Relaxed structures: Fd-3m MgSc2S4(100) on I-4 Cu2ZnSnS4(001)

1 cell of MgSc2S4(100) on 2 of Cu2ZnSnS4(001), with [011] along [110]; the film is strained by +1.5% and +1.5% in the plane and −1.7% along its normal. The learned potential PET-MAD placed the film on the substrate, for up to three pairs of terminations. DFT then relaxed up to 6 Å on each side of the interface, with the rest of the substrate held and the rest of the film rigid, and the same atoms of each slab alone.

The interface (20 Cu, 7 Mg, 68 S, 14 Sc, 10 Sn and 10 Zn atoms), relaxed in r2SCAN+rVV10:
129
Lattice="5.3958 5.3958 0 -5.3958 5.3958 0 0 0 60.48" pbc="T T F"
Sn -2.011 4.812 7.128
Cu -0.123 2.827 8.047
S 1.45 4.235 8.246
S 3.944 6.588 8.247
S -4.053 4.078 8.347
S -1.204 6.821 8.329
Zn 2.673 2.724 9.418
Cu 0.039 0.102 9.518
Zn 2.616 7.963 9.503
Cu -0.026 5.345 9.58
S -1.45 4.073 10.933
S 4.023 4.155 10.863
S -3.949 6.685 10.918
S 1.371 6.588 10.953
Sn -0.009 8.102 12.243
Sn 0.007 2.693 12.26
Cu -2.689 5.389 12.302
Cu 2.738 5.356 12.296
S -3.968 4.091 13.694
S 1.427 4.091 13.694
S -1.427 6.701 13.694
S 3.968 6.701 13.694
Zn 0 0 14.994
Cu -2.698 2.698 14.994
Cu 2.698 2.698 14.994
Zn 0 5.396 14.994
S 1.305 1.427 16.294
S -1.305 3.968 16.294
S 1.305 6.823 16.294
S -1.305 9.364 16.294
Cu 0 2.698 17.686
Sn -2.698 5.396 17.686
Sn 2.698 5.396 17.686
Cu 0 8.094 17.686
S -1.27 1.393 19.078
S 1.27 4.003 19.078
S -1.27 6.789 19.078
S 1.27 9.399 19.078
Cu 0 0 20.378
Zn -2.698 2.698 20.378
Zn 2.698 2.698 20.378
Cu 0 5.396 20.378
S -1.393 4.125 21.678
S 4.003 4.125 21.678
S -4.003 6.666 21.678
S 1.393 6.666 21.678
Sn 0 2.698 23.07
Cu -2.698 5.396 23.07
Cu 2.698 5.396 23.07
Sn 0 8.094 23.07
S -3.968 4.091 24.463
S 1.427 4.091 24.463
S -1.427 6.701 24.463
S 3.968 6.701 24.463
Zn 0 0 25.763
Cu -2.698 2.698 25.763
Cu 2.698 2.698 25.763
Zn 0 5.396 25.763
S 1.305 1.427 27.063
S -1.305 3.968 27.063
S 1.305 6.823 27.063
S -1.305 9.364 27.063
Cu -0.026 2.669 28.351
Sn 2.697 5.392 28.438
Sn -2.706 5.399 28.536
Cu 0.033 8.127 28.484
S 1.216 3.96 29.709
S -1.202 1.379 29.763
S -1.251 6.87 29.908
S 1.231 9.384 29.99
Zn -2.588 2.655 31.115
Cu -0.033 5.327 31.076
Zn 2.617 2.797 31.165
Cu 5.295 5.434 31.293
S 1.853 6.119 32.213
S 3.404 4.66 32.448
S -1.372 4.058 32.452
S -3.994 6.746 32.505
Cu -1.984 6.099 33.208
Sn 0.378 3.131 33.977
S -0.396 7.003 34.473
Sc 1.82 5.95 34.699
S -1.17 1.341 34.902
Mg -1.448 7.266 36.562
Sc -0.942 1.383 37.316
S -1.089 3.962 37.321
S 1.81 6.73 37.28
S -3.671 6.532 37.364
S -0.76 9.475 37.425
Sc -3.572 3.944 37.555
Mg 0.447 5.231 38.71
S -0.778 1.181 39.934
S 1.926 3.852 40.035
S -3.705 4.081 40.015
Sc -3.594 6.685 39.969
S -0.993 6.78 39.996
Sc -0.902 9.395 39.972
Mg -2.22 2.61 41.284
S -3.473 6.762 42.548
S -0.964 9.248 42.55
Sc 1.828 3.956 42.59
S -0.776 4.064 42.633
S 1.733 6.549 42.631
Sc -0.869 6.654 42.591
Mg -4.918 5.31 43.898
S -0.977 1.357 45.245
S -3.462 3.866 45.245
Sc -0.869 3.959 45.205
S 1.723 4.055 45.16
S -0.765 6.563 45.162
Sc 1.827 6.658 45.202
Mg -2.22 8.006 46.51
S -1.021 3.789 47.744
Sc -3.624 4 47.773
S -3.797 6.629 47.756
S 1.889 6.788 47.765
Sc -0.979 1.198 47.887
S -0.807 9.409 48.002
Mg 0.562 5.149 48.934
S -3.528 4.3 50.242
S -1.072 6.625 50.187
Sc -3.656 6.833 50.206
S -0.775 1.112 50.545
S 1.907 3.99 50.727
Sc -0.544 9.112 50.663
Mg -2.329 2.868 51.903
Sc 0.225 5.568 52.115
S 0.717 7.901 52.661
S -1.136 4.231 53.394

The strained slab of Fd-3m MgSc2S4(100) alone (7 Mg, 28 S and 14 Sc atoms), relaxed in r2SCAN+rVV10:
49
Lattice="5.3958 5.3958 0 -5.3958 5.3958 0 0 0 32" pbc="T T F"
S -0.589 6.955 6.516
S 3.097 5.124 7.222
Sc 0.759 5.598 7.781
Mg -1.969 8.163 7.982
S -0.842 3.923 9.162
Sc 4.281 6.362 9.216
S -3.731 6.595 9.343
Sc -3.398 4.08 9.669
S 1.796 6.89 9.721
S -0.537 9.342 9.655
Mg 0.311 5.252 10.952
S -0.817 1.226 11.897
Sc -3.635 6.799 11.996
S 1.959 3.932 12.127
S -3.591 4.221 12.129
Sc -0.828 9.447 12.123
S -1.04 6.841 12.152
Mg -2.219 2.64 13.385
S -3.472 6.792 14.649
Sc 1.83 3.986 14.691
S -0.775 4.094 14.733
S 1.734 6.579 14.732
Sc -0.868 6.685 14.692
S -0.962 9.278 14.65
Mg -4.916 5.34 15.998
S -0.975 1.387 17.346
S -3.46 3.896 17.346
Sc -0.867 3.989 17.305
S 1.724 4.085 17.26
S -0.763 6.594 17.263
Sc 1.828 6.688 17.303
Mg -2.219 8.036 18.611
S -1.019 3.819 19.845
Sc -3.623 4.03 19.874
S -3.796 6.659 19.857
S 1.891 6.818 19.865
Sc -0.977 1.228 19.988
S -0.805 9.439 20.102
Mg 0.564 5.18 21.035
S -3.527 4.33 22.343
S -1.071 6.655 22.288
Sc -3.655 6.863 22.307
S -0.774 1.143 22.646
S 1.909 4.02 22.828
Sc -0.543 9.143 22.764
Mg -2.327 2.898 24.004
Sc 0.226 5.599 24.216
S 0.718 7.931 24.762
S -1.135 4.261 25.495

The interface (20 Cu, 7 Mg, 68 S, 14 Sc, 10 Sn and 10 Zn atoms), relaxed in r2SCAN+rVV10:
129
Lattice="5.3958 5.3958 0 -5.3958 5.3958 0 0 0 60.48" pbc="T T F"
Cu 2.668 2.717 7.364
Zn 0.033 10.752 7.536
S -1.291 3.991 7.924
S 1.276 6.786 7.919
S 1.306 1.464 8.319
S -1.312 9.31 8.315
Cu -0.228 2.874 9.536
Sn -2.445 5.202 9.511
Sn 2.458 5.595 9.502
Cu 0.237 7.917 9.533
S -1.304 1.371 10.907
S 1.247 4.002 10.905
S -1.238 6.794 10.911
S 1.303 9.428 10.903
Zn -2.701 2.701 12.214
Zn 2.698 2.699 12.185
Cu 0.001 5.392 12.228
Cu 5.391 5.397 12.197
S -1.393 4.125 13.504
S 4.003 4.125 13.504
S -4.003 6.666 13.504
S 1.393 6.666 13.504
Sn 0 2.698 14.896
Cu -2.698 5.396 14.896
Cu 2.698 5.396 14.896
Sn 0 8.094 14.896
S -3.968 4.091 16.289
S 1.427 4.091 16.289
S -1.427 6.701 16.289
S 3.968 6.701 16.289
Zn 0 0 17.589
Cu -2.698 2.698 17.589
Cu 2.698 2.698 17.589
Zn 0 5.396 17.589
S 1.305 1.427 18.889
S -1.305 3.968 18.889
S 1.305 6.823 18.889
S -1.305 9.364 18.889
Cu 0 2.698 20.281
Sn -2.698 5.396 20.281
Sn 2.698 5.396 20.281
Cu 0 8.094 20.281
S -1.27 1.393 21.673
S 1.27 4.003 21.673
S -1.27 6.789 21.673
S 1.27 9.399 21.673
Cu 0 0 22.973
Zn -2.698 2.698 22.973
Zn 2.698 2.698 22.973
Cu 0 5.396 22.973
S -1.393 4.125 24.273
S 4.003 4.125 24.273
S -4.003 6.666 24.273
S 1.393 6.666 24.273
Sn 0 2.698 25.665
Cu -2.698 5.396 25.665
Cu 2.698 5.396 25.665
Sn 0 8.094 25.665
S -3.968 4.091 27.058
S 1.427 4.091 27.058
S -1.427 6.701 27.058
S 3.968 6.701 27.058
Cu 2.693 2.692 28.341
Zn -0.004 10.77 28.348
Zn 0.006 5.411 28.369
Cu 2.69 8.094 28.371
S 1.28 1.447 29.622
S -1.25 9.28 29.643
S -1.349 4.021 29.657
S 1.268 6.863 29.696
Sn 2.801 5.432 30.92
Cu -0.053 2.706 31.004
Sn -2.791 5.41 31.085
Cu -0.047 8.05 31.222
S 1.236 4.171 32.267
S -1.059 1.159 32.356
S 1.357 9.316 32.545
S -1.616 6.924 32.614
Zn -2.14 2.926 33.21
Cu -0.478 5.21 33.402
Sc 2.07 3.035 34.334
S -1.213 9.352 34.65
S -0.587 3.465 34.797
Mg -1.448 4.105 36.929
S 1.805 3.654 37.035
Sc -0.984 9.126 37.018
S -0.777 6.432 37.189
S 1.637 8.818 37.18
S 4.267 6.277 37.268
Sc 1.81 6.241 37.382
Mg 0.512 2.14 38.493
S -1.032 3.711 39.68
Sc -0.934 6.354 39.739
S -0.834 8.894 39.712
Sc 1.713 8.98 39.749
S -3.487 6.143 39.828
S 1.634 6.39 39.841
Mg 3.149 4.924 41.056
S -3.5 3.68 42.32
S -0.99 6.166 42.322
S -0.803 0.982 42.405
S 1.706 3.467 42.404
Sc -0.896 3.573 42.363
Sc -3.594 6.27 42.362
Mg 0.451 7.624 43.67
S -0.792 3.482 44.935
S -3.7 6.369 44.932
Sc 1.8 3.576 44.974
S 1.907 6.18 45.017
Sc 4.5 6.273 44.977
S -1.003 9.067 45.017
Mg -2.247 4.924 46.282
S 1.863 3.706 47.537
S 4.348 6.103 47.516
Sc 1.745 6.314 47.545
S 1.572 8.943 47.529
Sc -1.006 8.908 47.659
S -0.833 6.327 47.774
Mg 0.536 2.068 48.706
S -1.099 3.543 49.959
Sc -3.683 3.751 49.978
S 1.841 6.614 50.014
S -0.802 8.822 50.318
Sc -0.571 6.031 50.436
S -3.515 6.304 50.5
Mg 3.04 5.182 51.675
Sc 0.198 2.487 51.887
S 0.69 4.819 52.433
S 4.233 6.545 53.166
